Relaxed structures from a DFT study of the aqueous cleavage of the Si-Si bond of Si(SiH3)(CH3)(OH)-SiH3 (a cluster model of silicon with carbon) by OH⁻; 3 further explicit waters

They can include metastable forms and fragments. Learned potentials proposed many of the starting structures.

The reactants' complex (1 C, 17 H, 5 O and 3 Si atoms, charge -1, singlet), relaxed in B3LYP-D4 in a continuum of water:
26
pbc="F F F"
C -0.843 -2.473 0.723
Si 0.139 -0.908 0.38
O -0.79 0.419 0.255
Si 1.727 -0.62 2.108
Si 1.379 -1.221 -1.61
O -0.077 2.544 -2.771
O 0.543 2.685 -0.031
O -2.099 0.753 -2.002
O -2.203 1.084 2.39
H -1.568 -2.662 -0.087
H -0.175 -3.347 0.799
H -1.401 -2.382 1.67
H 0.255 2.679 -1.855
H 2.654 -1.782 2.245
H 1.081 -0.426 3.441
H 2.579 0.582 1.87
H 0.496 -1.401 -2.801
H 2.263 -2.422 -1.546
H 2.261 -0.055 -1.903
H -0.812 1.904 -2.637
H 1.46 2.503 0.223
H 0.056 1.816 0.115
H -2.086 -0.1 -2.461
H -1.626 0.585 -1.126
H -1.553 1.414 3.027
H -1.66 0.829 1.584

The products' complex (1 C, 17 H, 5 O and 3 Si atoms, charge -1, singlet), relaxed in B3LYP-D4 in a continuum of water:
26
pbc="F F F"
C -0.237 0.72 2.572
Si -0.685 -0.05 0.929
O -0.793 1.254 -0.121
Si -2.853 -1.006 1.014
Si 2.385 1.869 -1.213
O 2.786 -1.249 1.387
O 0.346 -1.182 0.439
O -1.147 0.374 -2.731
O 0.152 -1.906 -2.035
H -0.981 1.475 2.875
H -0.184 -0.046 3.363
H 0.747 1.214 2.507
H -0.946 1.017 -1.066
H -3.929 -0.063 1.447
H -3.272 -1.515 -0.328
H -2.938 -2.176 1.94
H 2.444 1.699 0.258
H 1.446 2.961 -1.563
H 3.74 2.231 -1.706
H 3.074 -0.327 1.448
H 1.964 0.607 -1.861
H 1.844 -1.196 1.024
H -0.716 -0.508 -2.572
H -2.08 0.171 -2.896
H -0.396 -2.704 -2.064
H 0.229 -1.665 -1.045

An intermediate (1 C, 17 H, 5 O and 3 Si atoms, charge -1, singlet), relaxed in B3LYP-D4 in a continuum of water:
26
pbc="F F F"
C -2.51 -1.507 1.509
Si -1.275 -0.303 0.828
O 0.231 -1.009 0.905
Si -1.227 1.741 2.003
Si 2.449 1.388 0.752
O -1.704 -0.008 -0.745
O 0.165 1.344 -2.16
O 1.546 -0.837 -3.066
O 0.949 -2.691 -1.139
H -2.465 -2.459 0.954
H -3.533 -1.106 1.427
H -2.306 -1.716 2.571
H 1 -0.335 0.901
H -0.534 1.627 3.317
H -0.562 2.82 1.224
H -2.62 2.201 2.282
H 3.918 1.243 0.362
H 2.072 2.369 -0.365
H 2.639 2.439 1.84
H -1.061 0.529 -1.281
H 0.769 1.742 -1.505
H 0.678 0.582 -2.53
H 1.322 -1.549 -2.413
H 1.234 -1.169 -3.921
H 0.165 -3.212 -1.371
H 0.663 -2.126 -0.378

An intermediate (1 C, 17 H, 5 O and 3 Si atoms, charge -1, singlet), relaxed in B3LYP-D4 in a continuum of water:
26
pbc="F F F"
C -0.805 1.249 0.959
Si -0.853 0.562 -0.801
O -2.151 1.702 -1.318
Si 0.749 1.289 -2.373
Si -2.079 -1.404 -1.251
O 0.588 -0.699 -0.192
O 1.834 -0.499 3.402
O 0.073 -2.158 1.966
O 2.759 0.373 0.894
H 0.207 1.605 1.208
H -1.053 0.459 1.687
H -1.512 2.08 1.092
H -2.42 1.588 -2.241
H 1.814 2.103 -1.708
H 0.218 2.145 -3.478
H 1.468 0.16 -3.038
H -2.557 -2.032 0.02
H -1.269 -2.456 -1.936
H -3.301 -1.214 -2.092
H 0.876 -1.302 -0.893
H 2.235 -0.101 2.597
H 1.163 -1.111 3.023
H 0.226 -1.622 1.13
H -0.867 -2.044 2.166
H 2.714 1.327 0.731
H 1.942 -0.004 0.445
